Relaxed structures from a DFT study of Te on C's site in SiC (P63mc); 4H polytype, quasi-cubic (k) C site, neutral

They can include metastable forms, forms that only their symmetry keeps from distorting, and reference structures, such as a clean host or a free molecule. Many lattices were held, and may come from another functional.

A supercell with the defect (35 C, 36 Si and 1 Te atoms), relaxed in r2SCAN:
72
Lattice="9.228 0 0 4.614 7.9917 0 0 0 10.0714" pbc="T T T"
Si 4.611 2.666 0.018
Si 7.682 2.682 0.006
Si 10.747 7.99 0.007
C 3.115 0.066 1.829
C 6.115 5.262 1.829
C 9.291 5.293 1.835
C 6.068 0.004 1.893
C 1.559 2.695 1.882
C 4.606 2.67 1.901
C 7.646 2.736 1.893
C 3.06 5.295 1.882
Te 4.736 7.922 1.901
Si 3.08 1.777 2.516
Si 6.139 1.784 2.527
Si 4.616 4.437 2.516
Si 10.78 4.433 2.487
Si 7.7 4.557 2.534
Si 9.132 7.038 2.534
Si 9.2 2.145 2.638
Si 11.972 6.945 2.638
Si 6.757 6.755 2.741
C 3.072 1.773 4.414
C 6.153 1.776 4.423
C 4.616 4.446 4.414
C 7.695 4.426 4.428
C 10.767 4.441 4.39
C 9.244 7.107 4.428
C 9.225 1.821 4.467
C 6.19 7.085 4.492
C 12.265 7.085 4.467
Si 0.002 0.001 5.018
Si 1.555 2.686 5.046
Si 4.611 2.667 5.033
Si 3.067 5.304 5.047
Si 9.227 5.329 5.034
Si 3.104 0.001 5.066
Si 6.131 0.009 5.064
Si 7.672 2.679 5.064
Si 6.166 5.306 5.066
C 3.096 0.004 6.93
C 6.137 0.005 6.928
C 9.221 0.006 6.915
C 4.61 2.667 6.922
C 7.679 2.676 6.928
C 10.771 2.685 6.914
C 6.159 5.31 6.929
C 9.229 5.328 6.923
C 12.289 5.315 6.914
Si 1.569 0.913 7.492
Si 7.651 0.912 7.512
Si 4.609 6.179 7.491
Si 4.617 0.899 7.567
Si 6.144 3.546 7.567
Si 3.078 3.551 7.563
Si 9.223 3.554 7.551
Si 7.692 6.216 7.557
Si 10.762 6.22 7.551
C 1.565 0.918 9.358
C 4.615 0.899 9.444
C 7.642 0.916 9.39
C 6.143 3.547 9.444
C 9.22 3.549 9.435
C 4.604 6.179 9.358
C 7.688 6.218 9.445
C 10.766 6.224 9.435
C 3.073 3.554 9.453
Si 9.217 0.007 9.625
Si 3.081 0.012 10.053
Si 10.757 2.675 10.06
Si 6.145 5.32 10.053
Si 9.239 5.322 10.061
Si 12.291 5.332 10.06

A supercell with the defect (127 C, 128 Si and 1 Te atoms), relaxed in r2SCAN:
256
Lattice="12.304 0 0 6.152 10.6556 0 0 0 20.1428" pbc="T T T"
Si 6.143 -0.001 0.008
Si 4.611 2.66 0.002
Si 7.686 2.666 0.003
Si 6.153 5.331 0.003
Si 9.223 5.337 0.007
Si 12.298 5.336 0.001
Si 13.831 7.993 0.002
C 3.149 0.056 1.839
C 7.676 7.901 1.845
C 10.828 7.961 1.848
C 9.149 0.012 1.882
C 4.617 2.672 1.89
C 7.682 2.67 1.892
C 10.722 2.726 1.885
C 13.869 2.727 1.886
C 3.081 5.324 1.883
C 6.145 5.32 1.891
C 12.306 5.321 1.893
C 9.219 5.354 1.892
C 16.876 7.929 1.885
C 13.848 7.991 1.892
Te 6.277 10.565 1.903
C 12.285 10.651 1.894
Si 3.089 1.781 2.517
Si 6.147 1.77 2.52
Si 9.209 1.788 2.53
Si 4.622 4.437 2.521
Si 7.692 4.452 2.519
Si 10.733 4.497 2.522
Si 13.863 4.478 2.521
Si 6.151 7.09 2.518
Si 12.317 7.098 2.502
Si 15.357 7.069 2.522
Si 9.267 7.158 2.543
Si 10.74 9.716 2.538
Si 13.784 9.772 2.52
Si 12.292 2.138 2.642
Si 16.575 9.584 2.648
Si 8.323 9.403 2.749
C 3.076 1.773 4.422
C 6.154 1.778 4.42
C 9.231 1.777 4.427
C 4.616 4.441 4.418
C 7.692 4.442 4.419
C 10.766 4.446 4.421
C 13.848 4.446 4.419
C 6.154 7.109 4.422
C 9.238 7.084 4.444
C 12.311 7.104 4.407
C 15.38 7.097 4.42
C 10.792 9.773 4.439
C 13.84 9.769 4.421
C 12.302 1.825 4.475
C 7.735 9.742 4.497
C 16.876 9.747 4.476
Si 4.617 2.664 5.041
Si 7.685 2.669 5.043
Si 3.081 5.326 5.047
Si 6.154 5.328 5.041
Si 12.305 5.335 5.039
Si 10.771 7.992 5.043
Si 13.838 7.99 5.039
Si 6.158 10.651 5.037
Si 3.107 0 5.084
Si 6.159 0.006 5.056
Si 9.202 0.007 5.077
Si 1.559 2.68 5.071
Si 10.748 2.685 5.076
Si 9.227 5.323 5.056
Si 4.61 7.966 5.072
Si 7.703 7.966 5.086
C 6.158 0.007 6.944
C 12.303 0.002 6.927
C 1.545 2.669 6.947
C 4.616 2.665 6.932
C 7.69 2.665 6.933
C 10.759 2.669 6.95
C 3.078 5.327 6.934
C 6.153 5.327 6.932
C 9.227 5.321 6.944
C 12.305 5.329 6.928
C 4.614 7.984 6.948
C 10.77 7.991 6.934
C 13.842 7.993 6.929
C 3.088 0.006 6.959
C 9.221 0.005 6.951
C 7.69 7.979 6.96
Si 1.541 0.888 7.566
Si 4.622 0.893 7.574
Si 7.686 0.894 7.575
Si 10.764 0.889 7.566
Si 3.082 3.553 7.569
Si 6.151 3.552 7.561
Si 9.221 3.552 7.574
Si 12.304 3.556 7.565
Si 4.615 6.209 7.569
Si 7.689 6.206 7.574
Si 10.765 6.215 7.561
Si 13.842 6.216 7.558
Si 6.152 8.877 7.567
Si 9.233 8.876 7.569
Si 12.304 8.881 7.561
Si 15.376 8.878 7.566
C 1.535 0.887 9.455
C 4.615 0.89 9.462
C 7.688 0.89 9.462
C 10.765 0.887 9.456
C 9.224 3.549 9.462
C 3.076 3.551 9.457
C 6.15 3.551 9.454
C 12.302 3.552 9.455
C 4.613 6.212 9.457
C 7.687 6.21 9.462
C 10.764 6.214 9.453
C 13.84 6.215 9.45
C 6.149 8.88 9.456
C 9.228 8.878 9.458
C 12.303 8.88 9.453
C 15.377 8.878 9.455
Si 3.076 0 10.075
Si 6.152 0.001 10.078
Si 9.226 0 10.076
Si 12.303 0 10.076
Si 1.537 2.665 10.074
Si 4.615 2.665 10.079
Si 7.687 2.665 10.081
Si 10.764 2.664 10.076
Si 3.075 5.327 10.075
Si 6.151 5.325 10.079
Si 9.227 5.326 10.078
Si 12.303 5.329 10.073
Si 7.689 7.99 10.075
Si 10.767 7.991 10.074
Si 13.84 7.991 10.073
Si 16.916 7.991 10.074
C 3.076 0.001 11.959
C 6.152 0.001 11.96
C 9.227 0.001 11.96
C 12.303 0.001 11.959
C 4.614 2.666 11.962
C 7.688 2.666 11.963
C 10.765 2.665 11.959
C 13.842 2.666 11.958
C 6.151 5.327 11.962
C 9.227 5.328 11.96
C 12.304 5.33 11.956
C 15.379 5.329 11.958
C 7.689 7.992 11.959
C 10.767 7.992 11.957
C 13.84 7.992 11.956
C 16.917 7.992 11.959
Si 3.077 1.779 12.586
Si 6.152 1.778 12.59
Si 9.227 1.779 12.587
Si 12.304 1.778 12.584
Si 4.613 4.442 12.59
Si 7.69 4.442 12.591
Si 10.767 4.444 12.585
Si 13.842 4.444 12.584
Si 6.152 7.104 12.586
Si 9.231 7.105 12.584
Si 12.304 7.106 12.587
Si 15.377 7.104 12.584
Si 7.69 9.769 12.584
Si 10.768 9.768 12.585
Si 13.84 9.767 12.584
Si 16.917 9.769 12.584
C 3.078 1.78 14.475
C 6.153 1.78 14.48
C 9.227 1.78 14.477
C 12.305 1.782 14.474
C 4.614 4.444 14.48
C 7.691 4.443 14.481
C 10.768 4.448 14.473
C 13.842 4.449 14.472
C 6.152 7.106 14.475
C 9.234 7.105 14.472
C 12.305 7.107 14.479
C 15.376 7.105 14.472
C 7.692 9.771 14.475
C 10.771 9.768 14.472
C 13.84 9.767 14.472
C 16.917 9.77 14.475
Si 3.083 0 15.087
Si 6.152 0.002 15.097
Si 9.22 0 15.088
Si 12.303 0.003 15.086
Si 4.614 2.668 15.102
Si 7.688 2.667 15.104
Si 10.764 2.675 15.087
Si 13.843 2.675 15.085
Si 6.151 5.329 15.102
Si 9.229 5.331 15.098
Si 12.304 5.333 15.1
Si 15.378 5.331 15.1
Si 7.696 7.989 15.086
Si 10.767 7.994 15.101
Si 13.84 7.993 15.1
Si 16.911 7.989 15.085
C 6.152 0.001 16.979
C 12.3 0.004 16.983
C 4.613 2.668 16.987
C 7.687 2.667 16.99
C 10.761 2.682 16.968
C 13.842 2.683 16.964
C 6.15 5.328 16.987
C 9.228 5.33 16.981
C 12.303 5.332 16.987
C 15.377 5.331 16.988
C 7.7 7.984 16.964
C 10.767 7.993 16.987
C 13.839 7.993 16.987
C 16.903 7.983 16.964
C 9.241 10.653 16.965
C 15.363 10.653 16.968
Si 1.571 0.912 17.553
Si 4.621 0.89 17.614
Si 7.679 0.891 17.619
Si 10.725 0.912 17.558
Si 3.077 3.557 17.616
Si 6.149 3.554 17.626
Si 9.221 3.56 17.619
Si 12.301 3.558 17.611
Si 4.61 6.212 17.617
Si 7.69 6.21 17.614
Si 10.762 6.216 17.62
Si 13.839 6.218 17.623
Si 6.148 8.839 17.552
Si 9.228 8.879 17.615
Si 12.303 8.884 17.619
Si 15.374 8.879 17.612
C 1.569 0.915 19.429
C 10.717 0.915 19.444
C 6.143 8.834 19.427
C 4.62 0.891 19.499
C 7.678 0.89 19.513
C 3.074 3.553 19.511
C 6.146 3.553 19.518
C 9.22 3.558 19.513
C 12.299 3.554 19.509
C 4.609 6.212 19.511
C 7.687 6.208 19.499
C 10.761 6.21 19.508
C 13.838 6.216 19.517
C 9.226 8.878 19.511
C 12.305 8.887 19.506
C 15.374 8.88 19.51
Si 12.295 0.003 19.689
Si 3.092 0.007 20.125
Si 9.207 0 20.129
Si 10.757 2.683 20.129
Si 13.84 2.677 20.127
Si 15.377 5.328 20.139
Si 7.689 7.975 20.125
Si 10.783 7.986 20.136
Si 16.906 7.985 20.129

A supercell with the defect (35 C, 36 Si and 1 Te atoms), relaxed in HSE06 with r2SCAN's correction to the forces for the k-mesh:
72
Lattice="9.2062 0 0 4.6031 7.9728 0 0 0 10.0483" pbc="T T T"
Si 4.597 2.659 0.022
Si 7.661 2.674 0.009
Si 10.719 7.97 0.01
C 3.107 0.063 1.831
C 6.102 5.252 1.831
C 9.27 5.28 1.833
C 6.055 0.006 1.891
C 1.556 2.687 1.881
C 4.594 2.664 1.901
C 7.627 2.728 1.89
C 3.055 5.283 1.88
Te 4.73 7.899 1.901
Si 3.075 1.775 2.515
Si 6.127 1.783 2.524
Si 4.608 4.43 2.515
Si 10.759 4.424 2.484
Si 7.686 4.542 2.529
Si 9.12 7.026 2.529
Si 9.18 2.141 2.635
Si 11.946 6.932 2.635
Si 6.752 6.737 2.745
C 3.071 1.776 4.407
C 6.144 1.779 4.415
C 4.611 4.442 4.408
C 7.683 4.421 4.418
C 10.748 4.437 4.381
C 9.23 7.097 4.418
C 9.209 1.823 4.461
C 6.18 7.075 4.486
C 12.243 7.075 4.461
Si 0.004 0.005 5.009
Si 1.554 2.684 5.037
Si 4.603 2.665 5.024
Si 3.062 5.295 5.038
Si 9.208 5.321 5.021
Si 3.1 0.005 5.056
Si 6.12 0.014 5.056
Si 7.656 2.676 5.056
Si 6.155 5.296 5.056
C 3.091 0.004 6.916
C 6.123 0.005 6.915
C 9.2 0.006 6.904
C 4.6 2.662 6.91
C 7.662 2.671 6.915
C 10.747 2.68 6.901
C 6.146 5.298 6.916
C 9.208 5.316 6.908
C 12.26 5.302 6.901
Si 1.564 0.909 7.477
Si 7.63 0.908 7.498
Si 3.069 3.541 7.549
Si 9.199 3.545 7.536
Si 4.597 6.162 7.476
Si 7.672 6.199 7.541
Si 10.735 6.204 7.536
Si 4.604 0.896 7.554
Si 6.127 3.536 7.554
C 1.556 0.911 9.34
C 4.587 6.16 9.339
C 4.598 0.892 9.426
C 7.617 0.91 9.371
C 3.06 3.541 9.435
C 6.122 3.535 9.427
C 9.192 3.536 9.415
C 7.664 6.199 9.425
C 10.735 6.205 9.416
Si 9.191 0.006 9.606
Si 3.069 0.009 10.033
Si 10.728 2.666 10.04
Si 6.128 5.308 10.033
Si 9.214 5.308 10.039
Si 12.26 5.318 10.04

A supercell with the defect (35 C, 36 Si and 1 Te atoms), relaxed in PBEsol with r2SCAN's correction to the forces for the k-mesh:
72
Lattice="9.2371 0 0 4.6185 7.9995 0 0 0 10.0796" pbc="T T T"
Si 4.612 2.666 0.026
Si 7.685 2.677 0.005
Si 10.758 7.999 0.005
C 3.124 0.054 1.845
C 6.133 5.266 1.845
C 9.28 5.307 1.849
C 6.087 0.01 1.89
C 1.566 2.694 1.884
C 4.612 2.669 1.91
C 7.652 2.722 1.89
C 3.068 5.295 1.884
Te 4.734 7.932 1.907
Si 3.085 1.782 2.523
Si 6.148 1.786 2.529
Si 4.621 4.442 2.523
Si 10.787 4.441 2.493
Si 7.708 4.517 2.525
Si 9.182 7.07 2.525
Si 9.219 2.166 2.654
Si 6.745 6.775 2.747
Si 11.973 6.937 2.654
C 3.081 1.781 4.421
C 6.165 1.784 4.427
C 7.706 4.438 4.422
C 4.625 4.456 4.421
C 10.782 4.451 4.394
C 9.255 7.121 4.422
C 9.241 1.827 4.48
C 6.2 7.096 4.5
C 12.284 7.097 4.48
Si 0.003 0.004 5.023
Si 4.618 2.672 5.04
Si 9.237 5.338 5.032
Si 3.11 0.007 5.071
Si 6.138 0.013 5.071
Si 1.56 2.693 5.056
Si 7.681 2.685 5.071
Si 3.071 5.311 5.056
Si 6.173 5.311 5.071
C 3.101 0.002 6.937
C 6.141 0.002 6.936
C 9.232 0.003 6.926
C 4.615 2.668 6.932
C 7.687 2.68 6.936
C 10.782 2.688 6.925
C 6.167 5.313 6.937
C 9.237 5.333 6.926
C 12.3 5.317 6.925
Si 1.569 0.91 7.5
Si 7.657 0.909 7.517
Si 4.612 6.18 7.5
Si 4.618 0.898 7.58
Si 6.147 3.546 7.58
Si 3.08 3.551 7.577
Si 9.23 3.556 7.561
Si 7.696 6.219 7.565
Si 10.769 6.222 7.561
C 1.563 0.912 9.371
C 7.641 0.912 9.396
C 9.222 3.547 9.448
C 4.602 6.176 9.371
C 10.768 6.225 9.448
C 4.611 0.893 9.458
C 6.142 3.545 9.458
C 3.07 3.551 9.466
C 7.687 6.219 9.455
Si 9.222 0.004 9.622
Si 3.078 0.008 10.066
Si 10.765 2.673 10.074
Si 6.147 5.323 10.066
Si 9.241 5.326 10.073
Si 12.301 5.333 10.074
